Relaxed structures from a DFT study of these cases:
- Al (Fm-3m)
- pseudomorphic Al on Ir(100)

They can include metastable forms and reference structures, such as a clean host or a free molecule. Learned potentials proposed many of the starting structures, and made any amorphous part.

Whole layers (AlIr9), relaxed in r2SCAN+rVV10 with the first 2 atoms held:
10
Lattice="2.7111 0 0 0 2.7111 0 0 0 37.3" pbc="T T F"
Ir 0 0 2
Ir 1.355 1.355 3.917
Ir 0 0 5.829
Ir 1.355 1.355 7.758
Ir 0 0 9.666
Ir 1.355 1.355 11.583
Ir 0 0 13.512
Ir 1.355 1.355 15.4
Ir 0 0 17.351
Al 1.355 1.355 19.098

Whole layers (AlIr9), relaxed in PBEsol with the first 2 atoms held:
10
Lattice="2.7085 0 0 0 2.7085 0 0 0 37.2649" pbc="T T F"
Ir 0 0 1.998
Ir 1.354 1.354 3.913
Ir 0 0 5.823
Ir 1.354 1.354 7.749
Ir 0 0 9.657
Ir 1.354 1.354 11.573
Ir 0 0 13.498
Ir 1.354 1.354 15.387
Ir 0 0 17.326
Al 1.354 1.354 19.097

Whole layers (AlIr9), relaxed in rev-vdW-DF2 with the first 2 atoms held:
10
Lattice="2.7288 0 0 0 2.7288 0 0 0 37.5443" pbc="T T F"
Ir 0 0 2.013
Ir 1.364 1.364 3.943
Ir 0 0 5.866
Ir 1.364 1.364 7.808
Ir 0 0 9.73
Ir 1.364 1.364 11.66
Ir 0 0 13.6
Ir 1.364 1.364 15.502
Ir 0 0 17.461
Al 1.364 1.364 19.233

Whole layers (AlIr9), relaxed in RPBE with the first 2 atoms held:
10
Lattice="2.7481 0 0 0 2.7481 0 0 0 37.8099" pbc="T T F"
Ir 0 0 2.027
Ir 1.374 1.374 3.97
Ir 0 0 5.906
Ir 1.374 1.374 7.861
Ir 0 0 9.796
Ir 1.374 1.374 11.739
Ir 0 0 13.693
Ir 1.374 1.374 15.608
Ir 0 0 17.58
Al 1.374 1.374 19.365

Whole layers (Al2Ir9), relaxed in r2SCAN+rVV10 with the first 2 atoms held:
11
Lattice="2.7111 0 0 0 2.7111 0 0 0 37.3" pbc="T T F"
Ir 0 0 2
Ir 1.355 1.355 3.917
Ir 2.711 2.711 5.831
Ir 1.355 1.355 7.761
Ir 2.71 2.71 9.67
Ir 1.354 1.354 11.587
Ir 2.71 2.71 13.515
Ir 1.354 1.354 15.41
Ir 2.71 2.71 17.355
Al 1.354 1.354 19.097
Al 2.709 2.709 21.238

Whole layers (Al2Ir9), relaxed in PBEsol with the first 2 atoms held:
11
Lattice="2.7085 0 0 0 2.7085 0 0 0 37.2649" pbc="T T F"
Ir 0 0 1.998
Ir 1.354 1.354 3.913
Ir 0 0 5.822
Ir 1.355 1.355 7.749
Ir 0.001 0.001 9.657
Ir 1.356 1.356 11.573
Ir 0.002 0.002 13.497
Ir 1.356 1.356 15.391
Ir 0.002 0.002 17.33
Al 1.356 1.356 19.078
Al 0.002 0.002 21.244

Whole layers (Al2Ir9), relaxed in rev-vdW-DF2 with the first 2 atoms held:
11
Lattice="2.7288 0 0 0 2.7288 0 0 0 37.5443" pbc="T T F"
Ir 0 0 2.013
Ir 1.364 1.364 3.943
Ir 0.001 0.001 5.866
Ir 1.366 1.366 7.807
Ir 0.002 0.002 9.729
Ir 1.367 1.367 11.659
Ir 0.003 0.003 13.598
Ir 1.367 1.367 15.504
Ir 0.003 0.003 17.466
Al 1.367 1.367 19.206
Al 0.003 0.003 21.395

Whole layers (Al2Ir9), relaxed in RPBE with the first 2 atoms held:
11
Lattice="2.7481 0 0 0 2.7481 0 0 0 37.8099" pbc="T T F"
Ir 0 0 2.027
Ir 1.374 1.374 3.97
Ir 0.001 0.001 5.906
Ir 1.375 1.375 7.861
Ir 0.002 0.002 9.796
Ir 1.376 1.376 11.739
Ir 0.002 0.002 13.693
Ir 1.376 1.376 15.612
Ir 0.002 0.002 17.586
Al 1.376 1.376 19.343
Al 0.002 0.002 21.541

Whole layers (Al3Ir9), relaxed in r2SCAN+rVV10 with the first 2 atoms held:
12
Lattice="2.7111 0 0 0 2.7111 0 0 0 37.3" pbc="T T F"
Ir 0 0 2
Ir 1.355 1.355 3.917
Ir 2.711 2.711 5.831
Ir 1.355 1.355 7.761
Ir 2.71 2.71 9.671
Ir 1.354 1.354 11.589
Ir 2.709 2.709 13.518
Ir 1.353 1.353 15.412
Ir 2.709 2.709 17.362
Al 1.353 1.353 19.092
Al 2.709 2.709 21.25
Al 1.353 1.353 23.38

Whole layers (Al3Ir9), relaxed in PBEsol with the first 2 atoms held:
12
Lattice="2.7085 0 0 0 2.7085 0 0 0 37.2649" pbc="T T F"
Ir 0 0 1.998
Ir 1.354 1.354 3.913
Ir 0 0 5.822
Ir 1.355 1.355 7.749
Ir 0 0 9.657
Ir 1.355 1.355 11.572
Ir 0.001 0.001 13.497
Ir 1.355 1.355 15.39
Ir 0.001 0.001 17.333
Al 1.355 1.355 19.072
Al 0.001 0.001 21.246
Al 1.355 1.355 23.405

Whole layers (Al3Ir9), relaxed in rev-vdW-DF2 with the first 2 atoms held:
12
Lattice="2.7288 0 0 0 2.7288 0 0 0 37.5443" pbc="T T F"
Ir 0 0 2.013
Ir 1.364 1.364 3.943
Ir 2.727 2.727 5.866
Ir 1.36 1.36 7.806
Ir 2.723 2.723 9.728
Ir 1.357 1.357 11.658
Ir 2.72 2.72 13.596
Ir 1.355 1.355 15.503
Ir 2.72 2.72 17.467
Al 1.355 1.355 19.2
Al 2.719 2.719 21.389
Al 1.355 1.355 23.581

Whole layers (Al3Ir9), relaxed in RPBE with the first 2 atoms held:
12
Lattice="2.7481 0 0 0 2.7481 0 0 0 37.8099" pbc="T T F"
Ir 0 0 2.027
Ir 1.374 1.374 3.97
Ir 0 0 5.907
Ir 1.374 1.374 7.862
Ir 0 0 9.797
Ir 1.374 1.374 11.74
Ir 0 0 13.694
Ir 1.374 1.374 15.613
Ir 0 0 17.59
Al 1.374 1.374 19.34
Al 2.747 2.747 21.545
Al 1.373 1.373 23.736

Whole layers (AlIr9), relaxed in r2SCAN+rVV10 with the first 2 atoms held:
10
Lattice="2.7111 0 0 0 2.7111 0 0 0 37.3" pbc="T T F"
Ir 0 0 2
Ir 1.355 1.355 3.917
Ir 0 0 5.828
Ir 1.355 1.355 7.755
Ir 0 0 9.667
Ir 1.355 1.355 11.59
Ir 0 0 13.499
Ir 1.355 1.355 15.409
Al 0 0 17.273
Ir 1.355 1.355 18.956

Whole layers (AlIr9), relaxed in PBEsol with the first 2 atoms held:
10
Lattice="2.7085 0 0 0 2.7085 0 0 0 37.2649" pbc="T T F"
Ir 0 0 1.998
Ir 1.354 1.354 3.913
Ir 0 0 5.821
Ir 1.354 1.354 7.747
Ir 0 0 9.659
Ir 1.354 1.354 11.58
Ir 0 0 13.487
Ir 1.354 1.354 15.394
Al 0 0 17.263
Ir 1.354 1.354 18.957

Whole layers (AlIr9), relaxed in rev-vdW-DF2 with the first 2 atoms held:
10
Lattice="2.7288 0 0 0 2.7288 0 0 0 37.5443" pbc="T T F"
Ir 0 0 2.013
Ir 1.364 1.364 3.943
Ir 0 0 5.865
Ir 1.364 1.364 7.804
Ir 0 0 9.731
Ir 1.364 1.364 11.665
Ir 0 0 13.585
Ir 1.364 1.364 15.512
Al 0 0 17.377
Ir 1.364 1.364 19.068

Whole layers (AlIr9), relaxed in RPBE with the first 2 atoms held:
10
Lattice="2.7481 0 0 0 2.7481 0 0 0 37.8099" pbc="T T F"
Ir 0 0 2.027
Ir 1.374 1.374 3.97
Ir 0 0 5.905
Ir 1.374 1.374 7.859
Ir 0 0 9.798
Ir 1.374 1.374 11.747
Ir 0 0 13.681
Ir 1.374 1.374 15.618
Al 0 0 17.508
Ir 1.374 1.374 19.214
